Relaxed structures: P-6m2 NbN(10-10) on P-3m1 CaMg2As2(0001)

15 cells of NbN(10-10) on 8 of CaMg2As2(0001), with [0001] along [11-20]; the film is strained by +1.9% and +0.6% in the plane and −0.6% along its normal. The learned potential PET-MAD placed the film on the substrate, for up to three pairs of terminations. DFT then relaxed up to 6 Å on each side of the interface, with the rest of the substrate held and the rest of the film rigid, and the same atoms of each slab alone.

The interface (48 As, 24 Ca, 48 Mg, 75 N and 75 Nb atoms), relaxed in r2SCAN+rVV10:
270
Lattice="8.6709 0 0 0 15.0184 0 0 0 46.08" pbc="T T F"
Mg 2.165 1.256 6.976
Mg 6.5 1.256 6.976
Mg 4.333 5.011 6.976
Mg 8.668 5.011 6.976
Mg 2.165 8.765 6.976
Mg 6.5 8.765 6.976
Mg 4.333 12.52 6.976
Mg 8.668 12.52 6.976
As 4.334 2.506 7.595
As 8.669 2.506 7.595
As 2.166 6.261 7.595
As 6.501 6.261 7.595
As 4.334 10.015 7.595
As 8.669 10.015 7.595
As 2.166 13.77 7.595
As 6.501 13.77 7.595
Ca 0.004 0.004 9.429
Ca 4.339 0.004 9.429
Ca 2.171 3.759 9.429
Ca 6.507 3.759 9.429
Ca 0.004 7.513 9.429
Ca 4.339 7.513 9.429
Ca 2.171 11.268 9.429
Ca 6.507 11.268 9.429
As 2.168 1.251 11.177
As 6.503 1.251 11.177
As 0 5.006 11.177
As 4.336 5.006 11.177
As 2.168 8.76 11.177
As 6.503 8.76 11.177
As 0 12.515 11.177
As 4.336 12.515 11.177
Mg 0 2.503 11.995
Mg 4.335 2.503 11.995
Mg 2.168 6.258 11.995
Mg 6.503 6.258 11.995
Mg 0 10.012 11.995
Mg 4.335 10.012 11.995
Mg 2.168 13.767 11.995
Mg 6.503 13.767 11.995
Mg 2.168 1.252 13.897
Mg 6.503 1.252 13.897
Mg 0 5.006 13.897
Mg 4.335 5.006 13.897
Mg 2.168 8.761 13.897
Mg 6.503 8.761 13.897
Mg 0 12.515 13.897
Mg 4.335 12.515 13.897
As 0 2.503 14.716
As 4.335 2.503 14.716
As 2.168 6.258 14.716
As 6.503 6.258 14.716
As 0 10.012 14.716
As 4.335 10.012 14.716
As 2.168 13.767 14.716
As 6.503 13.767 14.716
Ca 0 0 16.496
Ca 4.335 0 16.496
Ca 2.168 3.755 16.496
Ca 6.503 3.755 16.496
Ca 0 7.509 16.496
Ca 4.335 7.509 16.496
Ca 2.168 11.264 16.496
Ca 6.503 11.264 16.496
As 2.168 1.252 18.276
As 6.503 1.252 18.276
As 0 5.006 18.276
As 4.335 5.006 18.276
As 2.168 8.761 18.276
As 6.503 8.761 18.276
As 0 12.515 18.276
As 4.335 12.515 18.276
Mg 0 2.503 19.095
Mg 4.335 2.503 19.095
Mg 2.168 6.258 19.095
Mg 6.503 6.258 19.095
Mg 0 10.012 19.095
Mg 4.335 10.012 19.095
Mg 2.168 13.767 19.095
Mg 6.503 13.767 19.095
Mg 2.168 1.252 20.997
Mg 6.503 1.252 20.997
Mg 0 5.006 20.997
Mg 4.335 5.006 20.997
Mg 2.168 8.761 20.997
Mg 6.503 8.761 20.997
Mg 0 12.515 20.997
Mg 4.335 12.515 20.997
As 0 2.493 21.783
As 4.335 2.522 21.837
As 2.188 6.238 21.842
As 6.482 6.238 21.842
As 0 9.997 21.768
As 4.335 10.019 21.758
As 2.171 13.749 21.755
As 6.5 13.749 21.755
Ca 4.336 7.675 23.532
Ca 0 14.91 23.524
Ca 4.334 14.914 23.52
Ca 2.062 3.634 23.617
Ca 6.608 3.635 23.617
Ca 0 7.503 23.585
Ca 2.179 11.227 23.561
Ca 6.492 11.228 23.561
As 0 12.414 25.121
As 2.149 1.076 25.154
As 6.519 1.076 25.152
As 2.192 8.785 25.242
As 6.481 8.786 25.242
As 0 4.923 25.334
As 4.335 12.476 25.283
Mg 8.667 2.206 26.185
Mg 4.336 10.037 26.222
Mg 2.03 13.591 26.204
Mg 6.642 13.591 26.204
Mg 4.335 1.762 26.313
Mg 0.001 10.11 26.286
Mg 1.83 6.514 26.376
Mg 6.842 6.515 26.376
As 4.337 4.893 26.573
N 1.378 10.332 28.349
N 4.337 10.313 28.343
N 7.297 10.332 28.35
N 1.509 13.387 28.326
N 7.165 13.387 28.325
N 4.337 1.369 28.367
N 4.338 4.329 28.425
N 1.449 7.253 28.376
N 7.226 7.254 28.376
N 1.391 1.373 28.467
N 7.285 1.373 28.465
N 1.458 4.301 28.499
N 7.217 4.301 28.499
N 4.337 7.361 28.471
N 4.338 13.386 28.463
Nb 2.897 8.801 29.003
Nb 5.778 8.802 29.003
Nb 0.002 11.828 28.989
Nb 2.895 11.835 29.005
Nb 5.78 11.835 29.006
Nb 0.002 14.871 29.048
Nb 2.845 2.818 29.092
Nb 5.83 2.818 29.091
Nb 0.002 5.785 29.068
Nb 2.888 5.819 29.092
Nb 5.787 5.819 29.093
Nb 0.002 8.809 29.052
Nb 2.901 14.848 29.061
Nb 5.774 14.848 29.061
Nb 0.002 2.841 29.154
N 1.446 8.83 30.745
N 7.229 8.83 30.745
N 1.451 11.839 30.726
N 4.337 11.824 30.742
N 7.224 11.839 30.726
N 1.456 2.822 30.83
N 4.338 2.827 30.775
N 7.219 2.822 30.829
N 1.447 5.835 30.798
N 4.337 5.83 30.795
N 7.228 5.835 30.798
N 4.337 8.844 30.756
N 1.445 14.83 30.769
N 4.338 14.848 30.78
N 7.23 14.83 30.768
Nb 0.002 1.309 31.632
Nb 2.894 1.32 31.62
Nb 5.781 1.32 31.62
Nb 0.002 4.336 31.644
Nb 2.894 4.329 31.627
Nb 5.781 4.329 31.627
Nb 0.002 7.337 31.61
Nb 2.893 7.343 31.611
Nb 5.782 7.343 31.611
Nb 0.002 10.34 31.588
Nb 2.892 10.338 31.587
Nb 5.783 10.338 31.587
Nb 0.002 13.333 31.591
Nb 2.892 13.333 31.597
Nb 5.783 13.333 31.597
N 1.447 1.324 33.31
N 4.338 1.324 33.31
N 7.228 1.324 33.31
N 1.447 4.328 33.31
N 4.338 4.328 33.31
N 7.228 4.328 33.31
N 1.447 7.331 33.31
N 4.338 7.331 33.31
N 7.228 7.331 33.31
N 1.447 10.335 33.31
N 4.338 10.335 33.31
N 7.228 10.335 33.31
N 1.447 13.339 33.31
N 4.338 13.339 33.31
N 7.228 13.339 33.31
Nb 0.002 2.826 34.151
Nb 2.892 2.826 34.151
Nb 5.782 2.826 34.151
Nb 0.002 5.829 34.151
Nb 2.892 5.829 34.151
Nb 5.782 5.829 34.151
Nb 0.002 8.833 34.151
Nb 2.892 8.833 34.151
Nb 5.782 8.833 34.151
Nb 0.002 11.837 34.151
Nb 2.892 11.837 34.151
Nb 5.782 11.837 34.151
Nb 0.002 14.841 34.151
Nb 2.892 14.841 34.151
Nb 5.782 14.841 34.151
N 1.444 2.825 35.847
N 4.334 2.825 35.847
N 7.225 2.825 35.847
N 1.444 5.828 35.847
N 4.334 5.828 35.847
N 7.225 5.828 35.847
N 1.444 8.832 35.847
N 4.334 8.832 35.847
N 7.225 8.832 35.847
N 1.444 11.835 35.847
N 4.334 11.835 35.847
N 7.225 11.835 35.847
N 1.444 14.839 35.847
N 4.334 14.839 35.847
N 7.225 14.839 35.847
Nb 0.001 1.323 36.698
Nb 2.891 1.323 36.698
Nb 5.782 1.323 36.698
Nb 0.001 4.327 36.698
Nb 2.891 4.327 36.698
Nb 5.782 4.327 36.698
Nb 0.001 7.33 36.698
Nb 2.891 7.33 36.698
Nb 5.782 7.33 36.698
Nb 0.001 10.334 36.698
Nb 2.891 10.334 36.698
Nb 5.782 10.334 36.698
Nb 0.001 13.338 36.698
Nb 2.891 13.338 36.698
Nb 5.782 13.338 36.698
N 1.445 1.32 38.388
N 4.335 1.32 38.388
N 7.226 1.32 38.388
N 1.445 4.324 38.388
N 4.335 4.324 38.388
N 7.226 4.324 38.388
N 1.445 7.328 38.388
N 4.335 7.328 38.388
N 7.226 7.328 38.388
N 1.445 10.332 38.388
N 4.335 10.332 38.388
N 7.226 10.332 38.388
N 1.445 13.335 38.388
N 4.335 13.335 38.388
N 7.226 13.335 38.388
Nb 0.001 2.824 39.186
Nb 2.892 2.824 39.186
Nb 5.782 2.824 39.186
Nb 0.001 5.827 39.186
Nb 2.892 5.827 39.186
Nb 5.782 5.827 39.186
Nb 0.001 8.831 39.186
Nb 2.892 8.831 39.186
Nb 5.782 8.831 39.186
Nb 0.001 11.835 39.186
Nb 2.892 11.835 39.186
Nb 5.782 11.835 39.186
Nb 0.001 14.838 39.186
Nb 2.892 14.838 39.186
Nb 5.782 14.838 39.186

The strained slab of P-6m2 NbN(10-10) alone (75 N and 75 Nb atoms), relaxed in r2SCAN+rVV10:
150
Lattice="8.6709 0 0 0 15.0184 0 0 0 24" pbc="T T F"
N 1.447 1.22 6.659
N 4.337 1.22 6.659
N 7.228 1.22 6.659
N 1.447 4.223 6.659
N 4.337 4.223 6.659
N 7.228 4.223 6.659
N 1.447 7.227 6.659
N 4.337 7.227 6.659
N 7.228 7.227 6.659
N 1.447 10.231 6.659
N 4.337 10.231 6.659
N 7.228 10.231 6.659
N 1.447 13.235 6.659
N 4.337 13.235 6.659
N 7.228 13.235 6.659
Nb 0.002 2.722 7.234
Nb 2.892 2.722 7.234
Nb 5.782 2.722 7.234
Nb 0.002 5.725 7.234
Nb 2.892 5.725 7.234
Nb 5.782 5.725 7.234
Nb 0.002 8.729 7.234
Nb 2.892 8.729 7.234
Nb 5.782 8.729 7.234
Nb 0.002 11.733 7.234
Nb 2.892 11.733 7.234
Nb 5.782 11.733 7.234
Nb 0.002 14.736 7.234
Nb 2.892 14.736 7.234
Nb 5.782 14.736 7.234
N 1.447 2.722 8.995
N 4.337 2.722 8.995
N 7.228 2.722 8.995
N 1.447 5.725 8.995
N 4.337 5.725 8.995
N 7.228 5.725 8.995
N 1.447 8.729 8.995
N 4.337 8.729 8.995
N 7.228 8.729 8.995
N 1.447 11.733 8.995
N 4.337 11.733 8.995
N 7.228 11.733 8.995
N 1.447 14.736 8.995
N 4.337 14.736 8.995
N 7.228 14.736 8.995
Nb 0.002 1.22 9.82
Nb 2.892 1.22 9.82
Nb 5.782 1.22 9.82
Nb 0.002 4.224 9.82
Nb 2.892 4.224 9.82
Nb 5.782 4.224 9.82
Nb 0.002 7.227 9.82
Nb 2.892 7.227 9.82
Nb 5.782 7.227 9.82
Nb 0.002 10.231 9.82
Nb 2.892 10.231 9.82
Nb 5.782 10.231 9.82
Nb 0.002 13.235 9.82
Nb 2.892 13.235 9.82
Nb 5.782 13.235 9.82
N 1.447 1.22 11.52
N 4.337 1.22 11.52
N 7.228 1.22 11.52
N 1.447 4.223 11.52
N 4.337 4.223 11.52
N 7.228 4.223 11.52
N 1.447 7.227 11.52
N 4.337 7.227 11.52
N 7.228 7.227 11.52
N 1.447 10.231 11.52
N 4.337 10.231 11.52
N 7.228 10.231 11.52
N 1.447 13.235 11.52
N 4.337 13.235 11.52
N 7.228 13.235 11.52
Nb 0.002 2.722 12.362
Nb 2.892 2.722 12.362
Nb 5.782 2.722 12.362
Nb 0.002 5.725 12.362
Nb 2.892 5.725 12.362
Nb 5.782 5.725 12.362
Nb 0.002 8.729 12.362
Nb 2.892 8.729 12.362
Nb 5.782 8.729 12.362
Nb 0.002 11.733 12.362
Nb 2.892 11.733 12.362
Nb 5.782 11.733 12.362
Nb 0.002 14.736 12.362
Nb 2.892 14.736 12.362
Nb 5.782 14.736 12.362
N 1.444 2.72 14.058
N 4.334 2.72 14.058
N 7.224 2.72 14.058
N 1.444 5.724 14.058
N 4.334 5.724 14.058
N 7.224 5.724 14.058
N 1.444 8.728 14.058
N 4.334 8.728 14.058
N 7.224 8.728 14.058
N 1.444 11.731 14.058
N 4.334 11.731 14.058
N 7.224 11.731 14.058
N 1.444 14.735 14.058
N 4.334 14.735 14.058
N 7.224 14.735 14.058
Nb 0.001 1.219 14.909
Nb 2.891 1.219 14.909
Nb 5.781 1.219 14.909
Nb 0.001 4.222 14.909
Nb 2.891 4.222 14.909
Nb 5.781 4.222 14.909
Nb 0.001 7.226 14.909
Nb 2.891 7.226 14.909
Nb 5.781 7.226 14.909
Nb 0.001 10.23 14.909
Nb 2.891 10.23 14.909
Nb 5.781 10.23 14.909
Nb 0.001 13.233 14.909
Nb 2.891 13.233 14.909
Nb 5.781 13.233 14.909
N 1.445 1.216 16.599
N 4.335 1.216 16.599
N 7.226 1.216 16.599
N 1.445 4.22 16.599
N 4.335 4.22 16.599
N 7.226 4.22 16.599
N 1.445 7.224 16.599
N 4.335 7.224 16.599
N 7.226 7.224 16.599
N 1.445 10.227 16.599
N 4.335 10.227 16.599
N 7.226 10.227 16.599
N 1.445 13.231 16.599
N 4.335 13.231 16.599
N 7.226 13.231 16.599
Nb 0.001 2.72 17.396
Nb 2.892 2.72 17.396
Nb 5.782 2.72 17.396
Nb 0.001 5.723 17.396
Nb 2.892 5.723 17.396
Nb 5.782 5.723 17.396
Nb 0.001 8.727 17.396
Nb 2.892 8.727 17.396
Nb 5.782 8.727 17.396
Nb 0.001 11.73 17.396
Nb 2.892 11.73 17.396
Nb 5.782 11.73 17.396
Nb 0.001 14.734 17.396
Nb 2.892 14.734 17.396
Nb 5.782 14.734 17.396
